Relaxed structures from a DFT study of these cases:
- Co vacancy in CoSi2 (Fm-3m)
- interstitial Si in CoSi2 (Fm-3m)
- interstitial Co in CoSi2 (Fm-3m)
- Si on Co's site in CoSi2 (Fm-3m)
- Si vacancy in CoSi2 (Fm-3m)
- Co on Si's site in CoSi2 (Fm-3m)

They can include metastable forms and reference structures, such as a clean host or a free molecule. Learned potentials proposed many of the starting structures, and made any amorphous part.

A periodic cell (Co64Si127), relaxed in r2SCAN:
191
Lattice="0 10.632 10.632 10.632 0 10.632 10.632 10.632 0" pbc="T T T"
Co 5.294 5.294 0
Co 7.996 7.996 0
Co 0.085 0.085 0.085
Co 2.573 2.573 0.085
Si 3.969 3.969 1.337
Si 6.645 6.645 1.314
Si 9.321 9.321 1.337
Co 2.573 0.085 2.573
Co 0.085 2.573 2.573
Co 5.329 2.665 2.665
Co 2.665 5.329 2.665
Co 10.625 7.961 2.665
Co 7.961 10.625 2.665
Si 3.969 1.337 3.969
Si 1.337 3.969 3.969
Si 3.991 3.991 3.991
Si 6.65 3.993 3.993
Si 6.645 6.645 3.982
Si 9.297 6.64 3.993
Si 3.993 6.65 3.993
Si 6.64 9.297 3.993
Si 9.299 9.299 3.991
Si 11.953 9.321 3.969
Si 9.321 11.953 3.969
Si 11.961 11.961 4.029
Co 5.294 0 5.294
Co 2.665 2.665 5.329
Co 0 5.294 5.294
Co 5.32 5.32 5.32
Co 7.97 7.97 5.32
Co 13.29 7.996 5.294
Co 10.625 10.625 5.329
Co 7.996 13.29 5.294
Si 6.645 1.314 6.645
Si 6.645 3.982 6.645
Si 9.297 3.993 6.64
Si 1.314 6.645 6.645
Si 3.982 6.645 6.645
Si 6.645 6.645 6.645
Si 9.308 6.645 6.645
Si 11.976 6.645 6.645
Si 3.993 9.297 6.64
Si 6.645 9.308 6.645
Si 11.963 9.302 6.647
Si 14.618 9.304 6.641
Si 6.645 11.976 6.645
Si 9.302 11.963 6.647
Si 11.961 11.961 6.647
Si 14.62 11.959 6.647
Si 9.304 14.618 6.641
Si 11.959 14.62 6.647
Si 3.993 3.993 6.65
Si 9.297 9.297 6.65
Co 7.996 0 7.996
Co 10.625 2.665 7.961
Co 7.97 5.32 7.97
Co 13.29 5.294 7.996
Co 0 7.996 7.996
Co 5.32 7.97 7.97
Co 10.637 7.972 7.972
Co 15.948 7.974 7.974
Co 2.665 10.625 7.961
Co 7.972 10.637 7.972
Co 13.291 10.631 7.974
Co 5.294 13.29 7.996
Co 10.631 13.291 7.974
Co 15.949 13.285 7.972
Co 7.974 15.948 7.974
Co 13.285 15.949 7.972
Si 9.321 1.337 9.321
Si 6.64 3.993 9.297
Si 9.299 3.991 9.299
Si 11.953 3.969 9.321
Si 3.993 6.64 9.297
Si 6.645 6.645 9.308
Si 11.963 6.647 9.302
Si 14.618 6.641 9.304
Si 9.297 6.65 9.297
Si 1.337 9.321 9.321
Si 3.991 9.299 9.299
Si 6.65 9.297 9.297
Si 9.301 9.301 9.301
Si 11.963 9.303 9.303
Si 14.62 9.301 9.301
Si 17.281 9.304 9.304
Si 3.969 11.953 9.321
Si 6.647 11.963 9.302
Si 9.303 11.963 9.303
Si 11.961 11.961 9.303
Si 14.619 11.959 9.303
Si 17.275 11.959 9.302
Si 6.641 14.618 9.304
Si 9.301 14.62 9.301
Si 11.959 14.619 9.303
Si 14.621 14.621 9.301
Si 9.304 17.281 9.304
Si 11.959 17.275 9.302
Co 7.961 2.665 10.625
Co 10.625 5.329 10.625
Co 2.665 7.961 10.625
Co 7.972 7.972 10.637
Co 13.291 7.974 10.631
Co 5.329 10.625 10.625
Co 10.631 10.631 10.631
Co 15.948 10.631 10.631
Co 7.974 13.291 10.631
Co 13.291 13.291 10.631
Co 10.631 15.948 10.631
Co 15.949 15.949 10.637
Si 9.321 3.969 11.953
Si 11.961 4.029 11.961
Si 6.645 6.645 11.976
Si 9.302 6.647 11.963
Si 11.961 6.647 11.961
Si 14.62 6.647 11.959
Si 3.969 9.321 11.953
Si 6.647 9.302 11.963
Si 9.303 9.303 11.963
Si 11.961 9.303 11.961
Si 14.619 9.303 11.959
Si 17.275 9.302 11.959
Si 4.029 11.961 11.961
Si 6.647 11.961 11.961
Si 9.303 11.961 11.961
Si 11.961 11.961 11.961
Si 14.619 11.961 11.961
Si 17.275 11.961 11.961
Si 19.893 11.961 11.961
Si 6.647 14.62 11.959
Si 9.303 14.619 11.959
Si 11.961 14.619 11.961
Si 14.619 14.619 11.963
Si 17.275 14.62 11.963
Si 9.302 17.275 11.959
Si 11.961 17.275 11.961
Si 14.62 17.275 11.963
Si 11.961 19.893 11.961
Co 7.996 5.294 13.29
Co 5.294 7.996 13.29
Co 10.631 7.974 13.291
Co 15.949 7.972 13.285
Co 7.974 10.631 13.291
Co 13.291 10.631 13.291
Co 10.631 13.291 13.291
Co 15.948 13.291 13.291
Co 7.972 15.949 13.285
Co 13.291 15.948 13.291
Si 9.304 6.641 14.618
Si 11.959 6.647 14.62
Si 6.641 9.304 14.618
Si 9.301 9.301 14.62
Si 11.959 9.303 14.619
Si 14.621 9.301 14.621
Si 6.647 11.959 14.62
Si 9.303 11.959 14.619
Si 11.961 11.961 14.619
Si 14.619 11.963 14.619
Si 17.275 11.963 14.62
Si 9.301 14.621 14.621
Si 11.963 14.619 14.619
Si 14.62 14.62 14.62
Si 17.281 14.618 14.618
Si 19.991 14.563 14.563
Si 11.963 17.275 14.62
Si 14.618 17.281 14.618
Si 17.277 17.277 14.608
Si 14.563 19.991 14.563
Co 7.974 7.974 15.948
Co 13.285 7.972 15.949
Co 10.631 10.631 15.948
Co 15.949 10.637 15.949
Co 7.972 13.285 15.949
Co 13.291 13.291 15.948
Co 10.637 15.949 15.949
Co 15.948 15.948 15.948
Si 9.304 9.304 17.281
Si 11.959 9.302 17.275
Si 9.302 11.959 17.275
Si 11.961 11.961 17.275
Si 14.62 11.963 17.275
Si 11.963 14.62 17.275
Si 14.618 14.618 17.281
Si 17.277 14.608 17.277
Si 14.608 17.277 17.277
Si 17.277 17.277 17.277
Si 19.946 17.277 17.277
Si 17.277 19.946 17.277
Si 11.961 11.961 19.893
Si 17.277 17.277 19.946
Si 14.563 14.563 19.991
Si 19.991 19.991 19.991

A periodic cell (Co65Si127, net moment 2.2 μB), relaxed in r2SCAN:
192
Lattice="0 10.632 10.632 10.632 0 10.632 10.632 10.632 0" pbc="T T T"
Co 0.02 0.02 0.02
Co 2.638 2.638 0.02
Co 1.329 1.329 1.329
Si 3.991 3.991 1.329
Si 6.645 6.645 1.324
Si 9.299 9.299 1.329
Co 2.638 0.02 2.638
Co 0.02 2.638 2.638
Co 5.318 2.661 2.661
Co 2.661 5.318 2.661
Co 7.974 5.316 2.656
Co 5.316 7.974 2.656
Co 10.629 7.972 2.661
Co 7.972 10.629 2.661
Si 3.991 1.329 3.991
Si 1.329 3.991 3.991
Si 3.991 3.991 3.991
Si 6.648 3.99 3.99
Si 3.99 6.648 3.99
Si 6.645 6.645 3.983
Si 9.3 6.642 3.99
Si 6.642 9.3 3.99
Si 9.299 9.299 3.991
Si 11.961 9.299 3.991
Si 9.299 11.961 3.991
Si 11.961 11.961 4.009
Co 2.661 2.661 5.318
Co 7.974 2.656 5.316
Co 5.319 5.319 5.319
Co 10.634 5.316 5.316
Co 2.656 7.974 5.316
Co 7.971 7.971 5.319
Co 5.316 10.634 5.316
Co 10.629 10.629 5.318
Si 6.645 1.324 6.645
Si 3.99 3.99 6.648
Si 6.645 3.983 6.645
Si 9.3 3.99 6.642
Si 1.324 6.645 6.645
Si 3.983 6.645 6.645
Si 6.645 6.645 6.645
Si 9.307 6.645 6.645
Si 11.966 6.645 6.645
Si 3.99 9.3 6.642
Si 6.645 9.307 6.645
Si 9.3 9.3 6.648
Si 11.961 9.302 6.646
Si 14.617 9.305 6.644
Si 6.645 11.966 6.645
Si 9.302 11.961 6.646
Si 11.961 11.961 6.646
Si 14.62 11.961 6.646
Si 9.305 14.617 6.644
Si 11.961 14.62 6.646
Co 5.316 2.656 7.974
Co 10.629 2.661 7.972
Co 2.656 5.316 7.974
Co 7.971 5.319 7.971
Co 5.319 7.971 7.971
Co 10.634 7.974 7.974
Co 15.947 7.975 7.975
Co 2.661 10.629 7.972
Co 7.974 10.634 7.974
Co 13.289 10.633 7.974
Co 10.633 13.289 7.974
Co 7.975 15.947 7.975
Si 9.299 1.329 9.299
Si 6.642 3.99 9.3
Si 9.299 3.991 9.299
Si 11.961 3.991 9.299
Si 3.99 6.642 9.3
Si 6.645 6.645 9.307
Si 9.3 6.648 9.3
Si 11.961 6.646 9.302
Si 14.617 6.644 9.305
Si 1.329 9.299 9.299
Si 3.991 9.299 9.299
Si 6.648 9.3 9.3
Si 9.302 9.302 9.302
Si 11.962 9.303 9.303
Si 14.619 9.303 9.303
Si 17.278 9.305 9.305
Si 3.991 11.961 9.299
Si 6.646 11.961 9.302
Si 9.303 11.962 9.303
Si 11.961 11.961 9.304
Si 14.619 11.96 9.303
Si 17.276 11.961 9.302
Si 6.644 14.617 9.305
Si 9.303 14.619 9.303
Si 11.96 14.619 9.303
Si 14.62 14.62 9.302
Si 9.305 17.278 9.305
Si 11.961 17.276 9.302
Co 7.972 2.661 10.629
Co 5.316 5.316 10.634
Co 10.629 5.318 10.629
Co 2.661 7.972 10.629
Co 7.974 7.974 10.634
Co 13.289 7.974 10.633
Co 5.318 10.629 10.629
Co 10.631 10.631 10.631
Co 15.948 10.633 10.633
Co 7.974 13.289 10.633
Co 13.291 13.291 10.631
Co 10.633 15.948 10.633
Si 9.299 3.991 11.961
Si 11.961 4.009 11.961
Si 6.645 6.645 11.966
Si 9.302 6.646 11.961
Si 11.961 6.646 11.961
Si 14.62 6.646 11.961
Si 3.991 9.299 11.961
Si 6.646 9.302 11.961
Si 9.303 9.303 11.962
Si 11.961 9.304 11.961
Si 14.619 9.303 11.96
Si 17.276 9.302 11.961
Si 4.009 11.961 11.961
Si 6.646 11.961 11.961
Si 9.304 11.961 11.961
Si 11.961 11.961 11.961
Si 14.618 11.961 11.961
Si 17.276 11.961 11.961
Si 19.913 11.961 11.961
Si 6.646 14.62 11.961
Si 9.303 14.619 11.96
Si 11.961 14.618 11.961
Si 14.619 14.619 11.962
Si 17.276 14.62 11.961
Si 9.302 17.276 11.961
Si 11.961 17.276 11.961
Si 14.62 17.276 11.961
Si 11.961 19.913 11.961
Co 10.633 7.974 13.289
Co 7.974 10.633 13.289
Co 13.291 10.631 13.291
Co 10.631 13.291 13.291
Co 15.948 13.289 13.289
Co 13.289 15.948 13.289
Co 18.61 15.944 13.292
Co 15.944 18.61 13.292
Si 9.305 6.644 14.617
Si 11.961 6.646 14.62
Si 6.644 9.305 14.617
Si 9.303 9.303 14.619
Si 11.96 9.303 14.619
Si 14.62 9.302 14.62
Si 6.646 11.961 14.62
Si 9.303 11.96 14.619
Si 11.961 11.961 14.618
Si 14.619 11.962 14.619
Si 17.276 11.961 14.62
Si 9.302 14.62 14.62
Si 11.962 14.619 14.619
Si 14.619 14.619 14.619
Si 17.278 14.617 14.617
Si 19.951 14.603 14.603
Si 11.961 17.276 14.62
Si 14.617 17.278 14.617
Si 17.277 17.277 14.618
Si 14.603 19.951 14.603
Co 7.975 7.975 15.947
Co 10.633 10.633 15.948
Co 13.289 13.289 15.948
Co 18.61 13.292 15.944
Co 15.947 15.947 15.947
Co 21.262 15.944 15.944
Co 13.292 18.61 15.944
Co 15.944 21.262 15.944
Si 9.305 9.305 17.278
Si 11.961 9.302 17.276
Si 9.302 11.961 17.276
Si 11.961 11.961 17.276
Si 14.62 11.961 17.276
Si 11.961 14.62 17.276
Si 14.617 14.617 17.278
Si 17.277 14.618 17.277
Si 14.618 17.277 17.277
Si 17.277 17.277 17.277
Si 19.936 17.277 17.277
Si 17.277 19.936 17.277
Co 15.944 13.292 18.61
Co 13.292 15.944 18.61
Co 21.262 18.61 18.61
Co 18.61 21.262 18.61
Si 11.961 11.961 19.913
Si 17.277 17.277 19.936
Si 14.603 14.603 19.951
Si 19.951 19.951 19.951
Co 15.944 15.944 21.262
Co 18.61 18.61 21.262

A periodic cell (Co63Si129), relaxed in r2SCAN:
192
Lattice="0 10.632 10.632 10.632 0 10.632 10.632 10.632 0" pbc="T T T"
Si 0 0 0
Co 2.652 2.652 0
Co 5.316 5.316 0
Co 7.98 7.98 0
Si 3.99 3.99 1.329
Si 6.642 6.642 1.329
Si 1.415 1.415 1.415
Si 9.217 9.217 1.415
Co 2.652 0 2.652
Co 0 2.652 2.652
Co 5.318 2.659 2.659
Co 2.659 5.318 2.659
Co 7.973 5.314 2.659
Co 5.314 7.973 2.659
Co 10.632 7.98 2.652
Co 7.98 10.632 2.652
Si 3.99 1.329 3.99
Si 1.329 3.99 3.99
Si 3.987 3.987 3.987
Si 6.644 3.987 3.987
Si 3.987 6.644 3.987
Si 6.645 6.645 3.987
Si 9.303 6.642 3.99
Si 6.642 9.303 3.99
Si 9.301 9.301 4.015
Si 11.962 9.301 4.015
Si 9.301 11.962 4.015
Si 11.962 11.962 4.015
Co 5.316 0 5.316
Co 2.659 2.659 5.318
Co 7.973 2.659 5.314
Co 0 5.316 5.316
Co 5.316 5.316 5.316
Co 10.632 5.316 5.316
Co 2.659 7.973 5.314
Co 7.973 7.973 5.318
Co 13.291 7.973 5.318
Co 5.316 10.632 5.316
Co 10.632 10.632 5.32
Co 7.973 13.291 5.318
Si 6.642 1.329 6.642
Si 3.987 3.987 6.644
Si 6.645 3.987 6.645
Si 9.303 3.99 6.642
Si 1.329 6.642 6.642
Si 3.987 6.645 6.645
Si 6.644 6.644 6.644
Si 9.303 6.646 6.646
Si 11.961 6.646 6.646
Si 3.99 9.303 6.642
Si 6.646 9.303 6.646
Si 14.618 9.303 6.646
Si 6.646 11.961 6.646
Si 14.618 11.961 6.646
Si 9.303 14.618 6.646
Si 11.961 14.618 6.646
Si 9.301 9.301 6.651
Si 11.963 9.301 6.651
Si 9.301 11.963 6.651
Si 11.963 11.963 6.651
Co 7.98 0 7.98
Co 5.314 2.659 7.973
Co 10.632 2.652 7.98
Co 2.659 5.314 7.973
Co 7.973 5.318 7.973
Co 13.291 5.318 7.973
Co 0 7.98 7.98
Co 5.318 7.973 7.973
Co 10.632 7.975 7.975
Co 15.946 7.973 7.973
Co 2.652 10.632 7.98
Co 7.975 10.632 7.975
Co 13.289 10.632 7.975
Co 5.318 13.291 7.973
Co 10.632 13.289 7.975
Co 7.973 15.946 7.973
Si 9.217 1.415 9.217
Si 1.415 9.217 9.217
Si 6.642 3.99 9.303
Si 9.301 4.015 9.301
Si 11.962 4.015 9.301
Si 3.99 6.642 9.303
Si 6.646 6.646 9.303
Si 14.618 6.646 9.303
Si 9.301 6.651 9.301
Si 11.963 6.651 9.301
Si 4.015 9.301 9.301
Si 6.651 9.301 9.301
Si 9.303 9.303 9.303
Si 11.96 9.303 9.303
Si 14.613 9.301 9.301
Si 17.249 9.301 9.301
Si 4.015 11.962 9.301
Si 6.651 11.963 9.301
Si 9.303 11.96 9.303
Si 11.96 11.96 9.303
Si 14.613 11.963 9.301
Si 17.249 11.962 9.301
Si 6.646 14.618 9.303
Si 9.301 14.613 9.301
Si 11.963 14.613 9.301
Si 14.618 14.618 9.303
Si 9.301 17.249 9.301
Si 11.962 17.249 9.301
Co 7.98 2.652 10.632
Co 5.316 5.316 10.632
Co 10.632 5.32 10.632
Co 2.652 7.98 10.632
Co 7.975 7.975 10.632
Co 13.289 7.975 10.632
Co 5.32 10.632 10.632
Co 10.632 10.632 10.632
Co 15.944 10.632 10.632
Co 7.975 13.289 10.632
Co 13.289 13.289 10.632
Co 10.632 15.944 10.632
Si 9.301 4.015 11.962
Si 11.962 4.015 11.962
Si 6.646 6.646 11.961
Si 14.618 6.646 11.961
Si 9.301 6.651 11.963
Si 11.963 6.651 11.963
Si 4.015 9.301 11.962
Si 6.651 9.301 11.963
Si 9.303 9.303 11.96
Si 11.96 9.303 11.96
Si 14.613 9.301 11.963
Si 17.249 9.301 11.962
Si 4.015 11.962 11.962
Si 6.651 11.963 11.963
Si 9.303 11.96 11.96
Si 11.96 11.96 11.96
Si 14.613 11.963 11.963
Si 17.249 11.962 11.962
Si 19.849 12.047 12.047
Si 6.646 14.618 11.961
Si 9.301 14.613 11.963
Si 11.963 14.613 11.963
Si 14.618 14.618 11.961
Si 17.274 14.622 11.961
Si 9.301 17.249 11.962
Si 11.962 17.249 11.962
Si 14.622 17.274 11.961
Si 12.047 19.849 12.047
Co 7.973 5.318 13.291
Co 5.318 7.973 13.291
Co 10.632 7.975 13.289
Co 7.975 10.632 13.289
Co 13.289 10.632 13.289
Co 10.632 13.289 13.289
Co 15.946 13.291 13.291
Co 13.291 15.946 13.291
Si 9.303 6.646 14.618
Si 11.961 6.646 14.618
Si 6.646 9.303 14.618
Si 9.301 9.301 14.613
Si 11.963 9.301 14.613
Si 14.618 9.303 14.618
Si 6.646 11.961 14.618
Si 9.301 11.963 14.613
Si 11.963 11.963 14.613
Si 14.618 11.961 14.618
Si 17.274 11.961 14.622
Si 9.303 14.618 14.618
Si 11.961 14.618 14.618
Si 14.619 14.619 14.619
Si 17.276 14.619 14.619
Si 19.935 14.622 14.622
Si 11.961 17.274 14.622
Si 14.619 17.276 14.619
Si 17.276 17.276 14.619
Si 14.622 19.935 14.622
Co 7.973 7.973 15.946
Co 10.632 10.632 15.944
Co 13.291 13.291 15.946
Co 15.948 15.948 15.948
Si 9.301 9.301 17.249
Si 11.962 9.301 17.249
Si 9.301 11.962 17.249
Si 11.962 11.962 17.249
Si 14.622 11.961 17.274
Si 11.961 14.622 17.274
Si 14.619 14.619 17.276
Si 17.276 14.619 17.276
Si 14.619 17.276 17.276
Si 17.276 17.276 17.276
Si 19.935 17.274 17.274
Si 17.274 19.935 17.274
Si 12.047 12.047 19.849
Si 19.849 19.849 19.849
Si 14.622 14.622 19.935
Si 17.274 17.274 19.935
